Relaxed structures: AgAuS

In AgAuS, one S atom in 12 was replaced by P, As or Te. All runs used one cell of 36 atoms, in which the atoms and the lattice relaxed.

AgAuS (P21/m), relaxed in r2SCAN+D4:
{"group": "P2_1/m", "cell": {"a": 4.118, "b": 5.962, "c": 5.756, "beta": 109.86}, "sites": [["Ag", "2a", 0, 0, 0], ["Au", "2c", 0, 0, 0.5], ["S", "2e", 0.3258, 0.25, 0.8045]]}

P substituting for S in AgAuS (P21/m), 1 in 12, relaxed in r2SCAN+D3(BJ):
36
Lattice="-4.9365 6.1586 -6.8151 4.9365 6.1586 6.8151 6.7044 -6.1586 -3.4645" pbc="T T T"
Au 2.258 0.006 -7.423
Ag -4.919 6.167 -6.799
S 1.309 1.529 -5.941
Ag -1.027 3.07 -5.716
S -3.465 4.619 -5.395
S 5.241 1.522 -4.826
Ag 2.788 0.019 -4.574
Ag 2.847 3.1 -4.621
S 0.418 4.619 -4.323
S 4.307 -1.54 -3.279
S 4.308 4.619 -3.185
Au -0.529 3.08 -2.855
Au -0.529 6.157 -2.855
Au -0.498 9.222 -2.818
Au 3.378 -3.042 -1.755
Au 3.378 -0.037 -1.755
Au 3.364 3.052 -1.75
Au 3.364 6.186 -1.75
Au 7.304 -3.096 -0.634
Au 7.304 0.017 -0.634
Au 7.194 3.073 -0.608
S 2.419 1.492 -0.3
S 2.419 7.746 -0.3
Ag 0.025 3.141 -0.003
Ag 0.025 6.097 -0.003
Ag 0.017 9.229 0.016
S 6.246 1.55 0.874
Ag 3.909 0.01 1.099
Ag 3.716 3.154 1.179
Ag 3.716 6.084 1.179
P 1.503 4.619 1.368
S 10.178 1.557 1.99
Ag 7.783 -0.02 2.194
Ag 7.725 3.06 2.241
S 5.36 4.619 2.535
Au 4.438 6.174 3.997

P substituting for S in AgAuS (P21/m), 1 in 12, relaxed in rVV10:
36
Lattice="-4.9066 6.0804 -6.8169 4.9066 6.0804 6.8169 7.2025 -6.0804 -3.8557" pbc="T T T"
Au 2.695 0.025 -7.748
Ag -4.872 6.08 -6.803
S 1.644 1.543 -6.243
Ag -0.825 3.025 -5.848
S 5.722 1.534 -5.258
S -3.416 4.56 -5.338
Ag 3.197 3.056 -4.867
Ag 3.089 0.008 -4.831
S 0.618 4.56 -4.396
S 4.678 -1.52 -3.529
S 4.668 4.56 -3.387
Au -0.452 3.032 -2.918
Au -0.452 6.089 -2.918
Au -0.389 9.118 -2.894
Au 3.655 -3.006 -1.962
Au 3.655 -0.034 -1.962
Au 3.608 3.012 -1.929
Au 3.608 6.108 -1.929
Au 7.738 -3.03 -0.962
Au 7.738 -0.01 -0.962
Au 7.602 3.015 -0.931
S 2.551 1.447 -0.479
S 2.551 7.674 -0.479
Ag 0.013 3.076 0
Ag 0.013 6.045 0
Ag 0.035 9.121 0.013
S 6.551 1.497 0.574
Ag 4.082 0.016 0.969
Ag 3.813 3.09 1.073
Ag 3.813 6.031 1.073
P 1.531 4.56 1.361
S 10.628 1.506 1.559
Ag 8.104 -0.016 1.95
Ag 7.995 3.032 1.986
S 5.535 4.56 2.403
Au 4.518 6.083 3.923

P substituting for S in AgAuS (P21/m), 1 in 12, relaxed in r2SCAN+D4:
36
Lattice="-4.9368 6.1422 -6.7979 4.9368 6.1422 6.7979 6.8017 -6.1422 -3.5259" pbc="T T T"
Au 2.341 0.01 -7.462
Ag -4.915 6.148 -6.783
S 1.385 1.533 -5.979
Ag -0.987 3.056 -5.725
S -3.469 4.607 -5.371
S 5.344 1.526 -4.892
Ag 2.914 3.091 -4.651
Ag 2.846 0.014 -4.608
S 0.445 4.607 -4.324
S 4.373 -1.536 -3.317
S 4.368 4.607 -3.211
Au -0.516 3.07 -2.859
Au -0.516 6.143 -2.859
Au -0.48 9.201 -2.827
Au 3.435 -3.033 -1.788
Au 3.435 -0.038 -1.788
Au 3.411 3.043 -1.778
Au 3.411 6.171 -1.778
Au 7.394 -3.084 -0.691
Au 7.394 0.013 -0.691
Au 7.277 3.062 -0.664
S 2.455 1.481 -0.332
S 2.455 7.733 -0.332
Ag 0.018 3.126 -0.001
Ag 0.018 6.087 -0.001
Ag 0.022 9.207 0.015
S 6.322 1.539 0.819
Ag 3.95 0.015 1.073
Ag 3.722 3.146 1.159
Ag 3.722 6.067 1.159
P 1.497 4.607 1.363
S 10.28 1.545 1.906
Ag 7.85 -0.02 2.147
Ag 7.783 3.057 2.19
S 5.382 4.607 2.498
Au 4.457 6.154 3.971

As substituting for S in AgAuS (P21/m), 1 in 12, relaxed in r2SCAN+D3(BJ):
36
Lattice="-4.8298 5.9957 -6.7156 4.8298 5.9957 6.7156 7.0045 -5.9957 -3.7369" pbc="T T T"
Au 2.561 0.016 -7.579
Ag -4.815 5.999 -6.707
S 1.526 1.489 -6.086
Ag -0.869 3.015 -5.737
S -3.381 4.497 -5.269
S 5.508 1.522 -5.129
Ag 3.059 3.019 -4.756
Ag 3.028 0.012 -4.722
S 0.572 4.497 -4.292
Ag 6.985 -2.998 -3.725
Ag 6.985 0 -3.725
S 4.57 -1.499 -3.415
S 4.526 4.497 -3.309
Au -0.476 2.984 -2.858
Au -0.476 6.01 -2.858
Au -0.417 8.998 -2.843
Au 3.544 -2.96 -1.892
Au 3.544 -0.037 -1.892
Au 3.501 2.964 -1.885
Au 3.501 6.029 -1.885
Au 7.489 -3.009 -0.875
Au 7.489 0.011 -0.875
Au 7.391 2.982 -0.864
S 2.481 1.436 -0.441
S 2.481 7.558 -0.441
Ag 0.014 8.99 0.009
S 6.356 1.509 0.629
Ag 3.961 -0.017 0.979
Ag 3.927 3.003 1.01
Ag 3.927 5.991 1.01
As 1.612 4.497 1.322
S 10.338 1.476 1.586
Ag 7.889 -0.021 1.959
Ag 7.858 2.985 1.993
S 5.477 4.497 2.427
Au 4.413 5.991 3.873

As substituting for S in AgAuS (P21/m), 1 in 12, relaxed in rVV10:
36
Lattice="-4.8983 6.0713 -6.7891 4.8983 6.0713 6.7891 7.2788 -6.0713 -3.9037" pbc="T T T"
Au 2.747 0.017 -7.768
Ag -4.885 6.072 -6.783
S 1.675 1.507 -6.243
Ag -0.823 3.051 -5.834
Ag -0.823 6.056 -5.834
S 5.76 1.551 -5.323
S -3.433 4.553 -5.322
Ag 3.181 0.007 -4.855
Ag 3.218 3.056 -4.892
S 0.631 4.553 -4.364
Ag 7.252 -3.044 -3.886
Ag 7.252 0.008 -3.886
S 4.747 -1.518 -3.524
S 4.699 4.553 -3.422
Au -0.461 3.023 -2.903
Au -0.461 6.084 -2.903
Au -0.4 9.113 -2.902
Au 3.685 -3.002 -1.973
Au 3.685 -0.034 -1.973
Au 3.636 3.005 -1.966
Au 3.636 6.102 -1.966
Au 7.75 -3.04 -0.994
Au 7.75 0.004 -0.994
Au 7.645 3.018 -0.979
S 2.581 1.454 -0.493
S 2.581 7.653 -0.493
Ag 0.013 9.106 0.006
S 6.573 1.529 0.546
Ag 4.054 3.033 0.97
Ag 4.054 6.074 0.97
As 1.647 4.553 1.33
S 10.658 1.485 1.466
Ag 8.116 -0.02 1.897
Ag 8.08 3.028 1.934
S 5.601 4.553 2.414
Au 4.499 6.065 3.887

As substituting for S in AgAuS (P21/m), 1 in 12, relaxed in r2SCAN+D4:
36
Lattice="-4.8503 5.9988 -6.7183 4.8503 5.9988 6.7183 7.067 -5.9988 -3.7619" pbc="T T T"
Au 2.601 0.016 -7.602
S 1.567 1.492 -6.107
Ag -0.855 3.014 -5.746
S -3.405 4.499 -5.27
S 5.576 1.526 -5.157
Ag 3.096 3.019 -4.773
Ag 3.056 0.01 -4.738
S 0.575 4.499 -4.298
Ag 7.042 -2.999 -3.749
Ag 7.042 -0.001 -3.749
S 4.6 -1.5 -3.432
S 4.556 4.499 -3.324
Au -0.473 2.985 -2.862
Au -0.473 6.013 -2.862
Au -0.411 9.004 -2.849
Au 3.578 -2.962 -1.905
Au 3.578 -0.037 -1.905
Au 3.532 2.966 -1.897
Au 3.532 6.032 -1.897
Au 7.553 -3.009 -0.895
Au 7.553 0.01 -0.895
Au 7.451 2.983 -0.884
S 2.514 1.435 -0.449
S 2.514 7.563 -0.449
Ag 0.017 0.004 0.008
Ag 0.017 8.994 0.008
S 6.417 1.507 0.611
Ag 3.995 -0.015 0.972
Ag 3.944 3.006 1.005
Ag 3.944 5.992 1.005
As 1.61 4.499 1.32
S 10.426 1.474 1.561
Ag 7.946 -0.019 1.945
Ag 7.906 2.99 1.98
S 5.497 4.499 2.415
Au 4.439 5.994 3.869

Te substituting for S in AgAuS (P21/m), 1 in 12, relaxed in r2SCAN+D3(BJ):
36
Lattice="-4.7254 5.9446 -6.5169 4.7254 5.9446 6.5169 7.4741 -5.9446 -4.0667" pbc="T T T"
Au 3.022 -0.019 -7.715
Au 2.964 2.911 -7.704
S 1.906 1.419 -6.215
Ag -0.694 3.003 -5.688
Ag -0.694 5.914 -5.688
S 5.982 1.551 -5.532
S -3.321 4.458 -5.099
Ag 3.446 -0.006 -4.871
Ag 3.36 2.976 -4.88
Ag 3.36 5.941 -4.88
S 0.757 4.458 -4.249
Ag 7.333 -3.019 -4.052
Ag 7.333 0.047 -4.052
Ag 7.452 2.973 -4.073
S 4.915 -1.486 -3.491
S 4.838 4.458 -3.494
Au -0.371 2.954 -2.847
Au -0.371 5.963 -2.847
Au 3.758 2.959 -2.05
Au 3.758 5.958 -2.05
Au 3.789 -2.951 -2.03
Au 3.789 -0.021 -2.03
Au 7.689 0.062 -1.187
Au 7.748 2.991 -1.199
S 2.656 1.46 -0.622
S 2.656 7.457 -0.622
S 6.631 1.553 0.302
Ag 4.271 2.916 0.76
Ag 4.271 6.001 0.76
S 10.707 1.421 0.985
Te 1.65 4.458 1.375
Ag 8.171 2.978 1.646
S 5.636 4.458 2.263
Ag 12.177 0 2.444
Au 4.455 2.981 3.647
Au 4.455 5.936 3.647

Te substituting for S in AgAuS (P21/m), 1 in 12, relaxed in rVV10:
36
Lattice="-4.7844 6.0424 -6.6206 4.7844 6.0424 6.6206 7.6664 -6.0424 -4.2031" pbc="T T T"
Au 3.148 -0.018 -7.901
Au 3.067 2.965 -7.882
S 2 1.431 -6.364
Ag -0.672 3.049 -5.803
Ag -0.672 6.014 -5.803
S 6.159 1.573 -5.695
S -3.365 4.532 -5.18
Ag 3.565 -0.008 -4.998
Ag 3.462 3.024 -5.005
Ag 3.462 6.04 -5.005
S 0.792 4.532 -4.338
Ag 7.551 -3.07 -4.198
Ag 7.551 0.049 -4.198
Ag 7.638 3.025 -4.21
Ag 7.638 6.039 -4.21
S 5.04 -1.511 -3.58
S 4.958 4.532 -3.598
Au -0.363 3.005 -2.905
Au -0.363 6.059 -2.905
Au 3.88 -3.003 -2.097
Au 3.88 -0.018 -2.097
Au 3.855 3.012 -2.118
Au 3.855 6.051 -2.118
Au 7.852 0.056 -1.262
Au 7.932 3.039 -1.281
S 2.726 1.491 -0.659
S 2.726 7.573 -0.659
S 6.784 1.59 0.257
Ag 4.359 2.968 0.748
Ag 4.359 6.096 0.748
S 10.943 1.448 0.926
Te 1.676 4.532 1.415
Ag 8.35 3.029 1.623
S 5.731 4.532 2.283
Au 4.52 3.029 3.692
Au 4.52 6.034 3.692

Te substituting for S in AgAuS (P21/m), 1 in 12, relaxed in r2SCAN+D4:
36
Lattice="-4.7734 5.9583 -6.5313 4.7734 5.9583 6.5313 7.5295 -5.9583 -4.0609" pbc="T T T"
Au 3.034 -0.02 -7.721
Au 2.993 2.912 -7.709
S 1.927 1.425 -6.218
Ag -0.701 3.011 -5.694
Ag -0.701 5.926 -5.694
S 6.036 1.557 -5.524
S -3.373 4.469 -5.116
Ag 3.455 -0.006 -4.87
Ag 3.379 2.982 -4.88
Ag 3.379 5.955 -4.88
S 0.741 4.469 -4.25
Ag 7.507 2.978 -4.067
Ag 7.372 -3.022 -4.04
Ag 7.372 0.043 -4.04
S 4.933 -1.49 -3.501
S 4.856 4.469 -3.497
Au -0.381 2.959 -2.848
Au -0.381 5.978 -2.848
Au 3.823 -2.956 -2.027
Au 3.823 -0.023 -2.027
Au 3.79 2.965 -2.047
Au 3.79 5.973 -2.047
Au 7.766 0.067 -1.178
Au 7.807 3 -1.189
S 2.7 1.461 -0.612
S 2.7 7.477 -0.612
S 6.701 1.554 0.313
Ag 4.309 2.92 0.766
Ag 4.309 6.017 0.766
S 10.809 1.422 1.007
Te 1.652 4.469 1.365
Ag 8.228 2.986 1.662
S 5.667 4.469 2.265
Ag 12.281 0.001 2.464
Au 4.493 2.99 3.657
Au 4.493 5.948 3.657
